Relaxed structures from a DFT study of a free-standing (101) film of 5 cation layers cut from tetragonal (P42/nmc) HfO2; indexed on a 3.6 × 3.6 × 5.2 Å cell, at -1.5% biaxial strain, bare

They can include metastable forms, forms that only their symmetry keeps from distorting, and reference structures, such as a clean host or a free molecule. Many lattices were held, and may come from another functional. Learned potentials proposed many of the starting structures, and made any amorphous part.

A bulk crystal (HfO2), relaxed in r2SCAN+rVV10 with the lattice of the film's plane held:
{"group": "P2_1/m", "cell": {"a": 3.604, "b": 3.512, "c": 5.162, "beta": 92.32}, "sites": [["Hf", "2e", 0.2353, 0.25, 0.7525], ["O", "2e", 0.249, 0.75, 0.5486], ["O", "2e", 0.2509, 0.75, 0.0502]]}

A film (20 Hf and 40 O atoms), relaxed in r2SCAN+rVV10:
60
Lattice="7.0236 0 0 3.5118 6.1754 0 0 0 27.5" pbc="T T F"
O 3.513 2.381 6.977
O 7.024 2.381 6.979
O 5.268 5.705 7.125
O 8.781 5.706 7.124
Hf 3.513 0.47 7.826
Hf 7.024 0.47 7.826
Hf 5.268 3.503 7.878
Hf 8.78 3.503 7.878
O 3.512 4.415 8.507
O 7.025 4.416 8.505
O 1.757 1.615 8.708
O 5.267 1.615 8.708
O 3.512 0.3 9.914
O 7.025 0.3 9.912
O 5.269 3.697 10.117
O 8.78 3.696 10.118
Hf 1.757 1.487 10.776
Hf 5.269 1.487 10.776
Hf 3.513 4.588 10.77
Hf 7.025 4.588 10.77
O 3.513 2.371 11.404
O 7.024 2.369 11.407
O 5.267 5.777 11.645
O 8.781 5.778 11.644
O 3.512 4.427 12.872
O 7.025 4.428 12.871
O 1.758 1.687 13.125
O 5.268 1.686 13.126
Hf 5.269 5.637 13.733
Hf 8.781 5.637 13.733
Hf 3.513 2.561 13.767
Hf 7.025 2.56 13.767
O 3.512 0.334 14.376
O 7.025 0.335 14.374
O 5.27 3.77 14.628
O 8.779 3.77 14.629
O 3.514 2.42 15.855
O 7.023 2.419 15.856
O 5.268 5.827 16.096
O 8.781 5.828 16.094
Hf 3.513 0.535 16.724
Hf 7.024 0.536 16.724
Hf 5.268 3.609 16.73
Hf 8.78 3.609 16.73
O 3.511 4.5 17.383
O 7.025 4.501 17.382
O 1.757 1.723 17.586
O 5.267 1.722 17.588
O 3.512 0.407 18.792
O 7.026 0.407 18.792
O 5.269 3.783 18.993
O 8.78 3.781 18.995
Hf 3.512 4.694 19.622
Hf 7.024 4.694 19.622
Hf 1.756 1.552 19.674
Hf 5.268 1.552 19.675
O 3.513 2.493 20.375
O 7.024 2.492 20.376
O 5.268 5.816 20.523
O 8.781 5.817 20.522
